Relaxed structures: I-42d CuInSe2(110) on P-1 Te3SeO8(001)

2 cells of CuInSe2(110) on 3 of Te3SeO8(001), with [1-11] along [1-10]; the film is strained by +1.8% and −3.4% in the plane and +0.7% along its normal. The learned potential PET-MAD placed the film on the substrate, for up to three pairs of terminations. DFT then relaxed up to 6 Å on each side of the interface, with the rest of the substrate held and the rest of the film rigid, and the same atoms of each slab alone.

The interface (22 Cu, 22 In, 96 O, 56 Se and 36 Te atoms), relaxed in r2SCAN+rVV10:
232
Lattice="-2.4453 6.4616 0 -12.0144 -6.4616 0 0 0 57.6" pbc="T T F"
O -10.216 -5.478 6.871
O -7.841 0.984 6.871
O -3.021 0.984 6.871
Se -8.984 -4.33 7.141
Se -6.609 2.131 7.141
Se -1.789 2.131 7.141
O -9.867 -2.966 7.699
O -7.493 3.495 7.699
O -2.673 3.495 7.699
Te -13.696 -0.38 8.229
Te -8.876 -0.38 8.229
Te -4.056 -0.38 8.229
O -12.102 -1.418 8.272
O -7.282 -1.418 8.272
O -4.907 5.043 8.272
O -10.659 1.571 8.544
O -5.839 1.571 8.544
O -1.019 1.571 8.544
Te -11.114 -2.701 9.519
Te -6.294 -2.701 9.519
Te -3.919 3.761 9.519
O -10.731 -5.656 9.664
O -8.356 0.805 9.664
O -3.537 0.805 9.664
O -9.832 -1.298 9.78
O -5.012 -1.298 9.78
O -2.637 5.163 9.78
O -9.677 -3.609 10.921
Te -11.636 1.003 10.873
Te -6.816 1.002 10.873
Te -1.996 1.003 10.873
O -7.302 2.853 10.921
O -2.482 2.853 10.921
O -11.974 -1.753 11.091
O -7.154 -1.753 11.091
O -4.779 4.709 11.091
O -12.766 0.482 12.342
O -7.947 0.482 12.342
O -3.127 0.482 12.342
O -12.596 -4.151 12.465
O -7.776 -4.151 12.465
Te -13.102 -2.32 12.544
Te -8.282 -2.32 12.544
O -5.401 2.311 12.465
Te -5.907 4.142 12.544
O -10.102 0.017 13.63
O -5.282 0.017 13.63
O -0.463 0.017 13.63
O -11.564 -2.106 13.73
O -6.744 -2.106 13.73
O -4.37 4.356 13.73
Te -11.195 -5.07 13.899
Te -8.82 1.391 13.899
Te -4 1.391 13.899
O -9.254 -2.901 14.855
O -6.88 3.561 14.855
O -2.06 3.561 14.855
O -12.643 0.091 15.104
O -7.823 0.091 15.104
O -3.003 0.091 15.104
Te -11.047 -0.933 15.155
Te -6.227 -0.933 15.155
Te -3.852 5.529 15.155
O -12.44 -4.831 15.739
O -10.065 1.631 15.739
O -5.245 1.631 15.739
Se -8.517 -3.457 16.29
Se -6.142 3.005 16.29
Se -1.323 3.005 16.29
O -12.088 -2.301 16.534
O -7.268 -2.301 16.534
O -4.894 4.161 16.534
O -10.023 -0.713 18.043
O -5.203 -0.713 18.043
O -2.829 5.749 18.043
Se -13.594 0.443 18.287
Se -8.774 0.443 18.287
Se -3.954 0.443 18.287
O -12.046 -4.644 18.838
O -9.671 1.817 18.838
O -4.852 1.817 18.838
Te -11.064 -2.081 19.422
Te -6.244 -2.081 19.422
Te -3.87 4.381 19.422
O -9.468 -3.105 19.473
O -7.094 3.357 19.473
O -2.274 3.357 19.473
O -12.857 -0.113 19.722
O -8.037 -0.113 19.722
O -3.217 -0.113 19.722
Te -8.471 -4.405 20.679
Te -6.097 2.057 20.679
Te -1.277 2.057 20.679
O -10.547 -0.908 20.848
O -5.727 -0.908 20.848
O -3.352 5.554 20.848
O -12.009 -3.03 20.948
O -7.189 -3.03 20.948
O -4.814 3.431 20.948
Te -13.829 -0.694 22.034
Te -9.009 -0.694 22.034
Te -4.189 -0.694 22.034
O -11.89 -5.325 22.113
O -9.515 1.137 22.113
O -4.696 1.137 22.113
O -9.345 -3.495 22.235
O -6.97 2.966 22.235
O -2.15 2.966 22.235
O -5.318 -1.259 23.474
O -10.121 -1.23 23.509
O -2.934 5.23 23.48
Te -10.427 -4.01 23.727
O -12.397 0.606 23.692
O -7.605 0.569 23.681
O -2.791 0.665 23.66
Te -8.081 2.424 23.687
Te -3.32 2.511 23.688
O -7.401 -1.835 24.748
O -12.241 -1.687 24.834
O -6.53 2.73 24.79
O -5.081 4.879 24.829
O -1.795 2.755 24.923
O -8.943 -3.826 24.977
Te -1.363 -0.161 25.013
Te -6.176 -0.367 25.078
Te -10.962 -0.247 25.099
O -4.295 2.017 25.733
O -11.451 -4.481 26.247
O -9.008 1.863 26.25
Te -13.264 -2.474 26.29
Te -8.369 -2.516 26.32
O -5.145 -1.662 26.279
O -10.026 -1.618 26.271
Te -5.96 3.797 26.279
O -2.819 5.014 26.296
O -7.536 -0.336 26.707
O -12.281 -0.061 26.798
O -2.436 0.378 26.763
Se -3.937 1.132 27.177
O -6.615 1.998 27.415
Se -8.122 1.216 27.525
Se -10.773 -5.24 27.581
O -9.526 -4.131 28.037
O -3.476 2.485 28.075
Se -6.154 -3.205 29.625
Se -10.722 -0.436 29.717
Se -12.777 -3.5 29.782
Se -3.524 -0.474 29.867
In -8.417 -4.332 29.981
In -3.095 2.094 30.187
Cu -12.793 -1.304 30.508
Cu -5.671 -1.122 30.53
Cu -7.413 2.504 31.565
Se -14.291 -0.088 31.814
Se -7.172 0.069 31.837
Cu -11.978 -4.092 31.929
In -9.55 -1.002 31.943
Se -4.899 2.791 31.931
In -2.232 -1.107 32.015
Se -9.633 -3.583 32.134
Se -8.382 2.971 33.786
In -5.926 -0.902 33.934
Cu -3.598 2.27 33.906
Se -1.255 2.909 33.865
Cu -8.219 -4.168 33.989
In -13.13 -0.967 33.973
Se -10.677 -0.104 34.114
Se -3.438 -0.119 34.104
Se -9.467 -3.339 35.881
Se -4.683 3.122 35.881
In -11.937 -4.192 36.026
Cu -9.528 -0.951 36.024
Cu -2.298 -0.951 36.024
In -7.152 2.269 36.026
Se -7.203 -0.318 36.135
Se -2.418 6.143 36.135
Se -10.818 -0.317 37.954
Se -3.589 -0.317 37.954
In -8.322 -4.191 38.063
Cu -13.142 -0.952 38.069
Cu -5.913 -0.952 38.069
In -3.537 2.271 38.063
Se -13.081 -3.34 38.207
Se -8.297 3.122 38.207
Se -14.305 -0.109 39.999
Se -7.075 -0.109 39.999
Cu -11.92 -4.182 40.141
In -9.544 -0.962 40.144
In -2.315 -0.962 40.144
Cu -7.136 2.28 40.141
Se -9.595 -3.549 40.253
Se -4.81 2.913 40.253
Se -8.426 2.914 42.072
Se -1.196 2.914 42.072
Cu -8.305 -4.183 42.187
In -13.159 -0.96 42.181
In -5.929 -0.96 42.181
Cu -3.52 2.279 42.187
Se -10.689 -0.109 42.325
Se -3.459 -0.109 42.325
Se -9.467 -3.339 44.117
Se -4.683 3.122 44.117
In -11.937 -4.192 44.261
Cu -9.528 -0.951 44.259
Cu -2.298 -0.951 44.259
In -7.152 2.269 44.261
Se -7.203 -0.318 44.37
Se -2.418 6.143 44.37
Se -10.802 -0.326 46.188
Se -3.572 -0.326 46.188
In -8.355 -4.207 46.298
Cu -13.127 -0.949 46.306
Cu -5.897 -0.949 46.306
In -3.57 2.255 46.298
Se -13.112 -3.35 46.448
Se -8.327 3.111 46.448
Se -14.296 -0.001 48.188
Se -7.066 -0.001 48.188
Se -9.689 -3.526 48.431
In -9.47 -0.939 48.377
In -2.24 -0.939 48.377
Se -4.904 2.935 48.431
Cu -12.139 -4.035 48.572
Cu -7.354 2.426 48.572
In -12.818 -1.4 49.764
In -5.588 -1.4 49.764
Cu -10.425 2.05 49.768
Cu -3.195 2.05 49.768
Se -10.682 -0.193 50.535
Se -3.452 -0.193 50.535
Se -8.414 2.775 50.674
Se -1.184 2.775 50.674

The strained slab of I-42d CuInSe2(110) alone (22 Cu, 22 In and 44 Se atoms), relaxed in r2SCAN+rVV10:
88
Lattice="-2.4453 6.4616 0 -12.0144 -6.4616 0 0 0 34.56" pbc="T T F"
Se -12.998 -3.375 6.725
Se -8.214 3.087 6.725
Se -10.797 -0.34 6.938
Se -3.568 -0.34 6.938
In -10.342 2.106 7.579
In -3.111 2.106 7.579
Cu -12.85 -1.269 7.67
Cu -5.621 -1.269 7.67
Cu -12.203 -4.053 8.853
Cu -7.418 2.408 8.853
Se -14.367 -0.048 8.971
Se -7.137 -0.048 8.971
In -9.555 -1.044 9.101
In -2.326 -1.045 9.101
Se -9.74 -3.611 9.214
Se -4.956 2.851 9.214
Se -8.459 2.933 10.985
Se -1.229 2.933 10.985
Cu -8.336 -4.187 11.09
In -13.173 -0.934 11.109
In -5.943 -0.934 11.109
Cu -3.552 2.275 11.09
Se -10.698 -0.119 11.265
Se -3.469 -0.119 11.265
Se -9.49 -3.344 13.042
Se -4.705 3.118 13.042
In -11.96 -4.197 13.187
Cu -9.551 -0.955 13.185
Cu -2.321 -0.955 13.185
In -7.175 2.265 13.187
Se -7.226 -0.322 13.296
Se -2.441 6.139 13.296
Se -10.841 -0.321 15.115
Se -3.612 -0.321 15.115
In -8.345 -4.195 15.224
Cu -13.165 -0.956 15.23
Cu -5.936 -0.956 15.23
In -3.56 2.267 15.224
Se -13.104 -3.344 15.368
Se -8.32 3.118 15.368
Se -14.328 -0.113 17.16
Se -7.098 -0.113 17.16
Cu -11.943 -4.186 17.302
In -9.567 -0.966 17.305
In -2.338 -0.966 17.305
Cu -7.159 2.276 17.302
Se -9.618 -3.553 17.414
Se -4.833 2.909 17.414
Se -8.449 2.91 19.233
Se -1.219 2.91 19.233
Cu -8.328 -4.187 19.348
In -13.182 -0.964 19.342
In -5.952 -0.964 19.342
Cu -3.543 2.275 19.348
Se -10.712 -0.113 19.486
Se -3.482 -0.113 19.486
Se -9.49 -3.344 21.278
Se -4.705 3.118 21.278
In -11.96 -4.197 21.422
Cu -9.551 -0.955 21.42
Cu -2.321 -0.955 21.42
In -7.175 2.265 21.422
Se -7.226 -0.322 21.532
Se -2.441 6.139 21.532
Se -10.825 -0.331 23.349
Se -3.595 -0.33 23.349
In -8.378 -4.211 23.459
Cu -13.15 -0.954 23.467
Cu -5.92 -0.954 23.467
In -3.593 2.251 23.459
Se -13.135 -3.354 23.609
Se -8.35 3.107 23.609
Se -14.319 -0.005 25.349
Se -7.089 -0.005 25.349
In -9.493 -0.943 25.538
In -2.263 -0.943 25.538
Se -9.712 -3.531 25.592
Se -4.927 2.931 25.592
Cu -12.162 -4.039 25.733
Cu -7.377 2.422 25.733
In -12.841 -1.404 26.925
In -5.611 -1.404 26.925
Cu -10.448 2.046 26.929
Cu -3.218 2.046 26.929
Se -10.705 -0.197 27.696
Se -3.475 -0.197 27.696
Se -8.437 2.771 27.835
Se -1.207 2.771 27.835
